Relaxed surfaces of HfCNb (P4/nmm)

Miller indices refer to the conventional cell with roughly a = 3.3 Å, c = 8.4 Å. A slab's termination, or an adsorbate's site, needn't be the most stable one. Unless it was free, the lattice is the bulk crystal's, which may come from another functional.

A (001) slab (4 C, 4 Hf and 4 Nb atoms), relaxed in r2SCAN with the first 4 atoms held:
12
Lattice="3.3391 0 0 0 3.3391 0 0 0 28.8571" pbc="T T F"
Hf 0.835 0.835 13.328
C 2.504 2.504 13.358
Nb 2.504 2.504 15.499
Nb 0.835 0.835 16.931
Nb 2.504 2.504 7.636
Nb 0.835 0.835 8.949
C 0.835 0.835 11.091
Hf 2.504 2.504 11.093
C 0.835 0.835 19.095
Hf 2.504 2.504 19.11
Hf 0.835 0.835 21.31
C 2.504 2.504 21.353

A (113) slab (12 C, 12 Hf and 12 Nb atoms), relaxed in r2SCAN:
36
Lattice="4.7221 0 0 2.3611 10.6845 0 0 0 25.3534" pbc="T T F"
C 4.722 2.881 7.747
Hf 2.361 2.799 7.778
Nb 4.722 10.366 7.945
Nb 4.722 8.115 8.706
C 2.361 4.45 9.146
Hf 4.722 4.43 9.207
C 2.361 1.269 9.352
Hf 4.722 1.317 9.36
Nb 2.361 8.995 9.498
Nb 2.361 6.205 10.3
Hf 2.361 2.93 10.942
C 4.722 2.964 10.91
C 2.361 10.398 11.064
Hf 4.722 10.402 11.073
Nb 4.722 7.224 11.191
Nb 4.722 4.585 12.307
Hf 4.722 1.345 12.604
C 2.361 1.374 12.641
Hf 2.361 8.795 12.749
C 4.722 8.766 12.713
Nb 2.361 5.555 13.047
Nb 2.361 2.916 14.163
C 2.361 10.426 14.289
Hf 4.722 10.423 14.281
C 2.361 7.176 14.444
Hf 4.722 7.21 14.411
Nb 4.722 3.935 15.053
Nb 4.722 1.145 15.856
Hf 2.361 8.823 15.993
C 4.722 8.871 16.001
Hf 2.361 5.71 16.147
C 4.722 5.69 16.207
Nb 2.361 2.025 16.648
Nb 4.722 10.458 17.408
C 2.361 7.259 17.606
Hf 4.722 7.341 17.576
